Relaxed structures: Pbcm CaNb2O4(100) on F-43m BeTe(110)

1 cell of CaNb2O4(100) on 3 of BeTe(110), with [001] along [001]; the film is strained by +0.8% and −3.2% in the plane and +0.9% along its normal. The learned potential PET-MAD placed the film on the substrate, for up to three pairs of terminations. DFT then relaxed up to 6 Å on each side of the interface, with the rest of the substrate held and the rest of the film rigid, and the same atoms of each slab alone.

The interface (30 Be, 20 Ca, 40 Nb, 80 O and 30 Te atoms), relaxed in r2SCAN+rVV10:
200
Lattice="0 5.6448 0 -11.9745 0 0 0 0 60.48" pbc="T T F"
Te -11.969 1.301 6.712
Te -7.978 1.301 6.712
Te -3.986 1.301 6.712
Be -9.974 2.413 7.353
Be -5.982 2.413 7.353
Be -1.991 2.413 7.353
Be -11.972 0.013 8.793
Be -7.981 0.013 8.793
Be -3.989 0.013 8.793
Te -9.976 4.237 8.876
Te -5.985 4.237 8.876
Te -1.993 4.237 8.876
Te -11.973 1.399 10.84
Te -7.981 1.399 10.84
Te -3.99 1.399 10.84
Be -9.977 2.812 10.866
Be -5.985 2.812 10.866
Be -1.994 2.812 10.866
Be -7.983 0 12.836
Be -3.992 0 12.836
Be 0 0 12.836
Te -9.979 4.234 12.836
Te -5.987 4.234 12.836
Te -1.996 4.234 12.836
Te -7.983 1.411 14.832
Te -3.992 1.411 14.832
Te 0 1.411 14.832
Be -9.979 2.822 14.832
Be -5.987 2.822 14.832
Be -1.996 2.822 14.832
Be -7.983 0 16.828
Be -3.992 0 16.828
Be 0 0 16.828
Te -9.979 4.234 16.828
Te -5.987 4.234 16.828
Te -1.996 4.234 16.828
Te -7.983 1.411 18.824
Te -3.992 1.411 18.824
Te 0 1.411 18.824
Be -9.979 2.822 18.824
Be -5.987 2.822 18.824
Be -1.996 2.822 18.824
Te -9.965 4.227 20.806
Te -5.977 4.215 20.842
Te -1.993 4.228 20.81
Be -11.968 5.628 20.799
Be -7.965 5.634 20.801
Be -3.99 5.638 20.804
Te -11.964 1.399 22.773
Te -7.967 1.414 22.806
Te -3.973 1.414 22.815
Be -10.004 2.801 22.787
Be -1.943 2.816 22.805
Be -5.972 2.83 22.885
Be -7.946 5.279 24.379
Be -3.975 5.269 24.38
Be -11.952 0.037 24.737
Te -9.971 4.112 24.805
Te -1.948 4.116 24.841
Te -5.965 4.14 25.009
Nb -11.879 1.72 27.009
Nb -11.888 4.491 26.97
O -10.584 0.305 27.763
O -1.217 0.299 27.827
O -1.167 3.072 27.845
O -10.577 3.084 27.86
Ca -2.952 0.273 29.339
Ca -8.78 3.094 29.319
Nb -11.819 0.277 29.443
Nb -11.895 3.097 29.49
O -10.502 1.713 30.317
O -7.216 1.674 30.284
O -4.518 1.692 30.288
O -1.228 1.654 30.327
O -10.505 4.482 30.312
O -7.216 4.513 30.285
O -4.518 4.496 30.288
O -1.225 4.54 30.323
Nb -5.828 0.271 31.039
Nb -5.906 3.094 31.038
Ca -8.889 0.272 31.26
Ca -2.843 3.095 31.266
Nb -11.85 1.682 32.018
Nb -11.85 4.509 32.018
O -7.117 0.272 32.719
O -4.612 3.094 32.719
O -10.525 0.272 32.85
O -4.571 0.271 32.752
O -7.158 3.093 32.753
O -1.2 3.096 32.85
O -1.161 0.272 32.881
O -10.568 3.095 32.88
Nb -5.864 1.683 33.602
Nb -5.864 4.505 33.601
Ca -2.912 0.271 34.344
Ca -8.819 3.088 34.341
Nb -11.808 0.27 34.528
Nb -11.896 3.096 34.529
O -7.215 1.661 35.307
O -4.516 1.705 35.308
O -7.211 4.533 35.304
O -4.518 4.477 35.308
O -10.502 1.703 35.384
O -1.227 1.665 35.382
O -10.506 4.476 35.386
O -1.223 4.535 35.384
Nb -5.819 0.27 36.163
Nb -5.908 3.096 36.162
Ca -8.897 0.269 36.348
Ca -2.834 3.088 36.349
Nb -11.851 1.683 37.088
Nb -11.852 4.506 37.089
O -7.142 0.274 37.821
O -7.181 3.092 37.849
O -4.587 3.093 37.824
O -10.536 0.273 37.934
O -4.548 0.275 37.852
O -1.193 3.094 37.931
O -1.156 0.278 37.96
O -10.575 3.093 37.961
Nb -5.864 1.683 38.695
Nb -5.864 4.505 38.694
Ca -2.912 0.271 39.436
Ca -8.819 3.088 39.434
Nb -11.808 0.27 39.621
Nb -11.896 3.096 39.622
O -7.215 1.661 40.4
O -4.516 1.705 40.401
O -7.211 4.533 40.397
O -4.518 4.477 40.4
O -10.502 1.703 40.477
O -1.227 1.665 40.475
O -10.506 4.476 40.479
O -1.223 4.535 40.477
Nb -5.819 0.27 41.256
Nb -5.908 3.096 41.255
Ca -8.897 0.269 41.441
Ca -2.834 3.088 41.442
Nb -11.851 1.683 42.181
Nb -11.852 4.506 42.182
O -7.142 0.274 42.914
O -4.548 0.275 42.945
O -7.181 3.092 42.942
O -4.587 3.093 42.917
O -10.536 0.273 43.026
O -1.193 3.094 43.024
O -1.156 0.278 43.053
O -10.575 3.093 43.054
Nb -5.864 1.683 43.788
Nb -5.864 4.505 43.787
Ca -2.912 0.271 44.529
Ca -8.819 3.088 44.526
Nb -11.808 0.27 44.714
Nb -11.896 3.096 44.715
O -7.215 1.661 45.493
O -4.516 1.705 45.494
O -7.211 4.533 45.49
O -4.518 4.477 45.493
O -10.502 1.703 45.57
O -1.227 1.665 45.568
O -10.506 4.476 45.572
O -1.223 4.535 45.569
Nb -5.819 0.27 46.349
Nb -5.908 3.096 46.348
Ca -8.897 0.269 46.534
Ca -2.834 3.088 46.535
Nb -11.851 1.683 47.274
Nb -11.852 4.506 47.275
O -7.144 0.271 48.015
O -4.549 0.272 48.025
O -7.179 3.095 48.024
O -4.584 3.094 48.014
O -10.546 0.272 48.125
O -1.149 0.274 48.132
O -10.582 3.095 48.134
O -1.184 3.095 48.122
Nb -5.864 1.684 48.865
Nb -5.864 4.506 48.866
Ca -2.895 0.269 49.599
Ca -8.836 3.093 49.598
Nb -11.806 0.269 49.799
Nb -11.897 3.091 49.798
O -10.495 1.695 50.579
O -7.207 1.66 50.578
O -4.522 1.709 50.578
O -1.233 1.668 50.579
O -10.494 4.488 50.579
O -7.207 4.531 50.578
O -4.522 4.483 50.579
O -1.23 4.519 50.582
Nb -5.831 0.275 51.412
Nb -5.898 3.097 51.413
Ca -8.962 0.268 51.514
Ca -2.766 3.091 51.522
O -7.209 0.274 53.118
O -4.57 0.274 53.144
O -7.167 3.096 53.141
O -4.524 3.096 53.122
Nb -5.869 1.683 53.852
Nb -5.87 4.507 53.851

The strained slab of Pbcm CaNb2O4(100) alone (20 Ca, 40 Nb and 80 O atoms), relaxed in r2SCAN+rVV10:
140
Lattice="0 5.6448 0 -11.9745 0 0 0 0 40.32" pbc="T T F"
Nb -11.809 1.653 6.739
Nb -11.809 4.476 6.739
O -10.513 0.242 7.47
O -1.166 0.242 7.513
O -10.477 3.064 7.512
O -1.13 3.064 7.471
Ca -2.894 0.242 9.065
Ca -8.748 3.064 9.065
Nb -11.77 0.242 9.182
Nb -11.847 3.064 9.182
O -7.169 1.644 10.008
O -1.187 1.623 10.041
O -10.456 1.683 10.041
O -4.473 1.662 10.008
O -10.456 4.446 10.041
O -7.169 4.484 10.008
O -4.474 4.466 10.008
O -1.187 4.506 10.041
Nb -5.782 0.242 10.762
Nb -5.86 3.064 10.762
Ca -8.846 0.241 10.985
Ca -2.796 3.064 10.985
Nb -11.809 1.653 11.736
Nb -11.809 4.476 11.736
O -7.074 0.242 12.442
O -4.568 3.064 12.443
O -4.527 0.242 12.476
O -7.115 3.064 12.475
O -10.486 0.242 12.57
O -1.117 0.242 12.601
O -10.527 3.065 12.601
O -1.157 3.065 12.57
Nb -5.821 1.653 13.324
Nb -5.822 4.476 13.323
Ca -2.869 0.241 14.065
Ca -8.776 3.058 14.062
Nb -11.765 0.24 14.25
Nb -11.853 3.067 14.251
O -7.172 1.632 15.029
O -4.473 1.675 15.029
O -4.475 4.447 15.029
O -7.168 4.504 15.026
O -1.184 1.635 15.104
O -10.46 1.673 15.106
O -10.463 4.446 15.108
O -1.18 4.505 15.105
Nb -5.776 0.24 15.884
Nb -5.865 3.066 15.884
Ca -8.854 0.239 16.07
Ca -2.792 3.059 16.071
Nb -11.808 1.654 16.81
Nb -11.809 4.476 16.811
O -7.099 0.244 17.543
O -4.544 3.063 17.546
O -4.505 0.245 17.574
O -7.138 3.063 17.571
O -10.493 0.243 17.655
O -1.113 0.248 17.682
O -10.532 3.063 17.683
O -1.15 3.064 17.653
Nb -5.821 1.653 18.417
Nb -5.822 4.476 18.416
Ca -2.869 0.241 19.158
Ca -8.776 3.058 19.155
Nb -11.765 0.24 19.343
Nb -11.853 3.067 19.343
O -7.172 1.632 20.122
O -4.473 1.675 20.122
O -4.475 4.447 20.122
O -7.168 4.504 20.119
O -1.184 1.635 20.197
O -10.46 1.673 20.199
O -10.463 4.446 20.2
O -1.18 4.505 20.198
Nb -5.776 0.24 20.977
Nb -5.865 3.066 20.977
Ca -8.854 0.239 21.163
Ca -2.792 3.059 21.164
Nb -11.808 1.654 21.903
Nb -11.809 4.476 21.904
O -7.099 0.244 22.635
O -4.544 3.063 22.639
O -10.493 0.243 22.748
O -4.505 0.245 22.667
O -7.138 3.063 22.664
O -1.15 3.064 22.745
O -1.113 0.248 22.774
O -10.532 3.063 22.775
Nb -5.821 1.653 23.51
Nb -5.822 4.476 23.509
Ca -8.776 3.058 24.248
Ca -2.869 0.241 24.251
Nb -11.765 0.24 24.436
Nb -11.853 3.067 24.436
O -7.172 1.632 25.215
O -4.473 1.675 25.215
O -4.475 4.447 25.215
O -7.168 4.504 25.212
O -1.184 1.635 25.289
O -10.46 1.673 25.292
O -10.463 4.446 25.293
O -1.18 4.505 25.291
Nb -5.776 0.24 26.07
Nb -5.865 3.066 26.069
Ca -8.854 0.239 26.256
Ca -2.792 3.059 26.256
Nb -11.808 1.654 26.996
Nb -11.809 4.476 26.997
O -7.101 0.241 27.736
O -4.506 0.242 27.746
O -7.136 3.065 27.746
O -4.542 3.065 27.736
O -10.503 0.242 27.847
O -1.141 3.065 27.844
O -1.106 0.244 27.854
O -10.539 3.066 27.855
Nb -5.821 1.654 28.587
Nb -5.821 4.476 28.588
Ca -2.852 0.239 29.32
Ca -8.793 3.063 29.32
Nb -11.763 0.239 29.52
Nb -11.854 3.062 29.52
O -7.164 1.631 30.3
O -1.19 1.638 30.301
O -10.453 1.665 30.3
O -4.48 1.679 30.3
O -10.451 4.458 30.301
O -7.164 4.501 30.3
O -4.479 4.453 30.3
O -1.187 4.489 30.304
Nb -5.788 0.245 31.134
Nb -5.856 3.067 31.134
Ca -8.919 0.238 31.236
Ca -2.723 3.061 31.244
O -7.167 0.244 32.839
O -4.482 3.067 32.844
O -4.527 0.245 32.866
O -7.124 3.066 32.863
Nb -5.826 1.654 33.574
Nb -5.827 4.477 33.572

The interface (30 Be, 20 Ca, 40 Nb, 80 O and 30 Te atoms), relaxed in r2SCAN+rVV10:
200
Lattice="0 5.6448 0 -11.9745 0 0 0 0 60.48" pbc="T T F"
Te -11.969 1.301 6.736
Te -7.978 1.301 6.736
Te -3.986 1.301 6.736
Be -9.974 2.413 7.377
Be -5.982 2.413 7.377
Be -1.991 2.413 7.377
Be -11.972 0.013 8.818
Be -7.981 0.013 8.818
Be -3.989 0.013 8.818
Te -9.976 4.237 8.9
Te -5.985 4.237 8.9
Te -1.993 4.237 8.9
Te -11.973 1.399 10.865
Te -7.981 1.399 10.865
Te -3.99 1.399 10.865
Be -9.977 2.812 10.891
Be -5.985 2.812 10.891
Be -1.994 2.812 10.891
Be -7.983 0 12.861
Be -3.992 0 12.861
Be 0 0 12.861
Te -9.979 4.234 12.861
Te -5.987 4.234 12.861
Te -1.996 4.234 12.861
Te -7.983 1.411 14.857
Te -3.992 1.411 14.857
Te 0 1.411 14.857
Be -9.979 2.822 14.857
Be -5.987 2.822 14.857
Be -1.996 2.822 14.857
Be -7.983 0 16.853
Be -3.992 0 16.853
Be 0 0 16.853
Te -9.979 4.234 16.853
Te -5.987 4.234 16.853
Te -1.996 4.234 16.853
Te -7.983 1.411 18.848
Te -3.992 1.411 18.848
Te 0 1.411 18.848
Be -9.979 2.822 18.848
Be -5.987 2.822 18.848
Be -1.996 2.822 18.848
Te -9.99 4.227 20.837
Te -2.013 4.229 20.831
Be -7.995 5.638 20.828
Be -4.015 5.632 20.821
Be -0.012 5.633 20.83
Te -6.006 4.22 20.863
Te -8.01 1.422 22.835
Te -4.024 1.416 22.82
Te -0.025 1.398 22.813
Be -10.044 2.818 22.838
Be -1.989 2.796 22.809
Be -6.014 2.836 22.904
Be -8.013 5.278 24.398
Be -4.052 5.277 24.379
Be -0.062 0.025 24.78
Te -2.036 4.107 24.83
Te -10.031 4.126 24.868
Te -6.027 4.145 25.031
Nb -0.166 1.674 27.049
Nb -0.088 4.458 27.003
O -1.466 0.223 27.823
O -10.772 0.297 27.833
O -10.807 3.006 27.871
O -1.431 3.071 27.877
Ca -3.103 4.466 28.826
Ca -9.14 1.652 28.864
Nb -0.135 0.236 29.49
Nb -0.135 3.058 29.541
O -7.409 1.64 30.233
O -4.833 4.464 30.226
O -10.796 1.644 30.344
O -4.82 1.641 30.279
O -7.428 4.462 30.28
O -1.452 4.474 30.332
O -1.411 1.644 30.368
O -10.841 4.473 30.369
Nb -6.122 0.229 31.005
Nb -6.122 3.053 31.006
Ca -3.209 1.64 31.807
Ca -9.041 4.465 31.811
Nb -0.104 1.642 32.03
Nb -0.176 4.47 32.03
O -4.801 0.204 32.758
O -7.451 0.257 32.756
O -7.45 3.027 32.757
O -4.801 3.079 32.758
O -10.765 0.209 32.865
O -1.491 0.254 32.865
O -1.488 3.033 32.863
O -10.766 3.077 32.864
Nb -6.082 1.641 33.626
Nb -6.171 4.467 33.625
Ca -9.16 1.64 33.811
Ca -3.097 4.46 33.812
Nb -0.141 0.233 34.552
Nb -0.139 3.055 34.551
O -7.405 1.645 35.284
O -4.811 1.646 35.315
O -7.444 4.464 35.312
O -4.85 4.464 35.287
O -10.798 1.644 35.396
O -1.419 1.649 35.423
O -10.837 4.465 35.424
O -1.456 4.466 35.394
Nb -6.127 0.232 36.157
Nb -6.127 3.054 36.158
Ca -3.175 1.642 36.899
Ca -9.082 4.459 36.896
Nb -0.096 1.641 37.084
Nb -0.184 4.468 37.085
O -10.769 0.203 37.942
O -4.78 0.203 37.863
O -7.473 0.26 37.86
O -1.486 0.262 37.94
O -7.478 3.033 37.863
O -1.49 3.036 37.938
O -10.765 3.074 37.94
O -4.779 3.076 37.864
Nb -6.082 1.641 38.718
Nb -6.171 4.467 38.718
Ca -9.16 1.64 38.904
Ca -3.097 4.46 38.905
Nb -0.141 0.233 39.645
Nb -0.139 3.055 39.644
O -7.405 1.645 40.377
O -4.811 1.646 40.408
O -7.444 4.464 40.405
O -4.85 4.464 40.38
O -10.798 1.644 40.489
O -1.419 1.649 40.516
O -10.837 4.465 40.517
O -1.456 4.466 40.487
Nb -6.127 0.232 41.25
Nb -6.127 3.054 41.251
Ca -3.175 1.642 41.992
Ca -9.082 4.459 41.989
Nb -0.096 1.641 42.177
Nb -0.184 4.468 42.177
O -10.769 0.203 43.035
O -4.78 0.203 42.956
O -7.473 0.26 42.953
O -1.486 0.262 43.032
O -7.478 3.033 42.956
O -1.49 3.036 43.031
O -10.765 3.074 43.033
O -4.779 3.076 42.956
Nb -6.082 1.641 43.811
Nb -6.171 4.467 43.811
Ca -9.16 1.64 43.997
Ca -3.097 4.46 43.998
Nb -0.141 0.233 44.738
Nb -0.139 3.055 44.737
O -7.405 1.645 45.469
O -4.811 1.646 45.501
O -7.444 4.464 45.498
O -4.85 4.464 45.473
O -10.798 1.644 45.582
O -1.419 1.649 45.609
O -10.837 4.465 45.609
O -1.456 4.466 45.58
Nb -6.127 0.232 46.343
Nb -6.127 3.054 46.344
Ca -3.175 1.642 47.085
Ca -9.082 4.459 47.082
Nb -0.096 1.641 47.27
Nb -0.184 4.468 47.27
O -4.779 0.212 48.035
O -7.476 0.254 48.034
O -7.477 3.033 48.035
O -4.778 3.078 48.035
O -10.78 0.21 48.131
O -1.475 0.255 48.13
O -1.474 3.034 48.129
O -10.782 3.076 48.13
Nb -6.091 1.645 48.871
Nb -6.163 4.467 48.871
Ca -9.178 1.641 49.088
Ca -3.079 4.466 49.086
Nb -0.141 3.048 49.85
Nb -0.139 0.226 49.851
O -7.404 1.647 50.547
O -4.821 1.647 50.547
O -7.436 4.469 50.545
O -4.853 4.47 50.546
O -10.815 1.638 50.596
O -1.428 1.637 50.626
O -10.823 4.459 50.62
O -1.438 4.461 50.596
Nb -6.129 0.236 51.38
Nb -6.127 3.058 51.381
Ca -3.151 1.644 52.013
Ca -9.107 4.46 52.01
O -7.491 0.199 53.1
O -4.773 0.274 53.104
O -4.768 3.021 53.105
O -7.493 3.094 53.099
Nb -6.168 1.647 53.834
Nb -6.099 4.468 53.831

The strained slab of Pbcm CaNb2O4(100) alone (20 Ca, 40 Nb and 80 O atoms), relaxed in r2SCAN+rVV10:
140
Lattice="0 5.6448 0 -11.9745 0 0 0 0 40.32" pbc="T T F"
Nb -0.245 1.598 6.769
Nb -0.177 4.421 6.769
O -10.836 0.223 7.518
O -1.561 0.151 7.518
O -10.836 2.974 7.518
O -1.561 3.046 7.518
Ca -9.232 1.599 8.574
Ca -3.165 4.421 8.574
Nb -0.211 0.187 9.219
Nb -0.211 3.01 9.219
O -7.484 1.599 9.942
O -4.913 4.421 9.942
O -4.895 1.599 9.994
O -7.502 4.421 9.994
O -10.875 1.599 10.053
O -1.484 1.599 10.079
O -10.913 4.421 10.079
O -1.522 4.421 10.053
Nb -6.198 0.188 10.721
Nb -6.198 3.01 10.721
Ca -3.281 1.597 11.523
Ca -9.116 4.42 11.523
Nb -0.177 1.598 11.739
Nb -0.247 4.421 11.739
O -7.524 0.214 12.47
O -4.873 0.161 12.471
O -7.523 2.984 12.47
O -4.874 3.036 12.471
O -10.839 0.165 12.576
O -1.559 0.209 12.575
O -10.838 3.032 12.575
O -1.558 2.988 12.574
Nb -6.154 1.597 13.339
Nb -6.243 4.423 13.338
Ca -9.232 1.596 13.525
Ca -3.169 4.416 13.525
Nb -0.213 0.189 14.265
Nb -0.211 3.011 14.264
O -7.477 1.601 14.997
O -4.883 1.602 15.028
O -7.516 4.42 15.025
O -4.922 4.42 15
O -10.87 1.6 15.11
O -1.491 1.605 15.136
O -10.909 4.42 15.137
O -1.528 4.422 15.107
Nb -6.199 0.188 15.87
Nb -6.199 3.01 15.871
Ca -3.247 1.598 16.613
Ca -9.154 4.415 16.61
Nb -0.168 1.597 16.797
Nb -0.256 4.424 16.798
O -7.546 0.216 17.573
O -4.852 0.159 17.576
O -7.55 2.989 17.576
O -4.851 3.032 17.577
O -10.841 0.159 17.655
O -1.558 0.218 17.653
O -10.837 3.03 17.653
O -1.562 2.992 17.651
Nb -6.154 1.597 18.432
Nb -6.243 4.423 18.431
Ca -9.232 1.596 18.617
Ca -3.169 4.416 18.618
Nb -0.213 0.189 19.358
Nb -0.211 3.011 19.357
O -7.477 1.601 20.09
O -4.883 1.602 20.121
O -7.516 4.42 20.118
O -4.922 4.42 20.093
O -10.87 1.6 20.203
O -1.491 1.605 20.229
O -10.909 4.42 20.23
O -1.528 4.422 20.2
Nb -6.199 0.188 20.963
Nb -6.199 3.01 20.964
Ca -3.247 1.598 21.705
Ca -9.154 4.415 21.702
Nb -0.168 1.597 21.89
Nb -0.256 4.424 21.891
O -10.841 0.159 22.748
O -7.546 0.216 22.666
O -4.852 0.159 22.669
O -1.558 0.218 22.746
O -10.837 3.03 22.746
O -7.55 2.989 22.669
O -4.851 3.032 22.67
O -1.562 2.992 22.744
Nb -6.154 1.597 23.525
Nb -6.243 4.423 23.524
Ca -9.232 1.596 23.71
Ca -3.169 4.416 23.711
Nb -0.213 0.189 24.451
Nb -0.211 3.011 24.45
O -7.477 1.601 25.183
O -4.883 1.602 25.214
O -7.516 4.42 25.211
O -4.922 4.42 25.186
O -10.87 1.6 25.295
O -1.491 1.605 25.322
O -10.909 4.42 25.323
O -1.528 4.422 25.293
Nb -6.199 0.188 26.056
Nb -6.199 3.01 26.057
Ca -3.247 1.598 26.798
Ca -9.154 4.415 26.795
Nb -0.168 1.597 26.983
Nb -0.256 4.424 26.983
O -7.548 0.21 27.747
O -4.851 0.168 27.748
O -7.549 2.989 27.748
O -4.85 3.034 27.749
O -10.852 0.166 27.844
O -1.547 0.211 27.843
O -10.854 3.032 27.844
O -1.546 2.99 27.842
Nb -6.163 1.601 28.585
Nb -6.235 4.423 28.584
Ca -9.249 1.597 28.802
Ca -3.151 4.422 28.799
Nb -0.211 0.182 29.565
Nb -0.213 3.004 29.563
O -10.887 1.594 30.309
O -7.476 1.603 30.261
O -4.893 1.603 30.261
O -1.5 1.593 30.339
O -10.895 4.415 30.334
O -7.508 4.425 30.259
O -4.925 4.426 30.259
O -1.51 4.417 30.309
Nb -6.201 0.192 31.094
Nb -6.199 3.014 31.095
Ca -3.223 1.6 31.726
Ca -9.179 4.416 31.723
O -7.563 0.155 32.813
O -4.845 0.23 32.817
O -4.84 2.977 32.818
O -7.565 3.05 32.813
Nb -6.24 1.603 33.547
Nb -6.171 4.424 33.544
